Relaxed point defects in AuAl2 (Fm-3m)

Each is one defect in a periodic cell, named by the atoms that it adds and removes. Nearby atoms may have rearranged, and its site needn't be the most stable one. Unless it was free, the lattice is the bulk crystal's, which may come from another functional.

One interstitial H atom (Al32Au16H), relaxed in r2SCAN with the lattice free:
49
Lattice="-6.0193 6.0384 6.0143 -6.0193 -6.0381 6.0145 6.0123 -6.0382 6.0074" pbc="T T T"
Au -2.985 -0.009 2.982
Al -1.483 -1.519 4.477
Au -5.945 -6.048 6.033
Au -2.982 -3.023 5.986
Au -5.995 -0.009 5.992
Al -7.508 -4.524 7.512
Al -4.485 -4.523 7.497
Al -1.488 -4.543 7.486
Al 1.523 -4.543 7.49
Al -4.504 -1.535 7.479
Al -1.486 -1.512 7.476
Al -4.504 1.516 7.479
Al -7.508 4.506 7.511
Au -3.001 -6.047 8.982
Au -6 -3.026 8.997
Au 0.025 -3.036 8.985
Au -3.031 -0.009 8.956
Au -6 3.007 8.996
Al -1.592 -10.397 10.396
Al -1.592 -1.698 10.396
Al -4.498 -7.552 10.493
Al 1.524 -7.552 10.488
Al -1.491 -7.519 10.492
Al -1.491 -4.576 10.492
Al -7.502 -4.538 10.491
Al -4.498 -4.543 10.493
Al 1.524 -4.543 10.487
Al -10.482 -1.54 10.492
Al -7.508 -1.519 10.497
Al -4.511 -1.512 10.496
Al -10.482 1.521 10.492
Al -7.508 1.501 10.497
Al -4.511 1.494 10.496
H -1.108 -0.009 10.71
Au -3.003 -9.06 12.008
Au -5.996 -6.047 11.997
Au -9.001 -3.034 12.001
Au -3.003 -3.035 12.008
Au -6.004 -0.009 12.003
Al -4.498 -7.554 13.505
Al -1.495 -7.554 13.503
Al -7.505 -4.544 13.491
Al -4.498 -4.541 13.505
Al -1.495 -4.541 13.503
Al -10.504 -1.534 13.511
Al -7.507 -1.514 13.501
Al -4.496 -1.514 13.504
Au -2.994 -6.047 15.004
Au -5.994 -3.02 14.999
